Relaxed crystal structures

MgSi (P21/m), relaxed in PBEsol:
{"group": "P2_1/m", "cell": {"a": 5.186, "b": 3.584, "c": 12.181, "beta": 96.89}, "sites": [["Mg", "2e", 0.0403, 0.25, 0.2785], ["Mg", "2e", 0.2485, 0.25, 0.9445], ["Mg", "2e", 0.4223, 0.25, 0.6114], ["Si", "2e", 0.5255, 0.25, 0.2087], ["Si", "2e", 0.7327, 0.25, 0.8731], ["Si", "2e", 0.8924, 0.25, 0.5385]]}
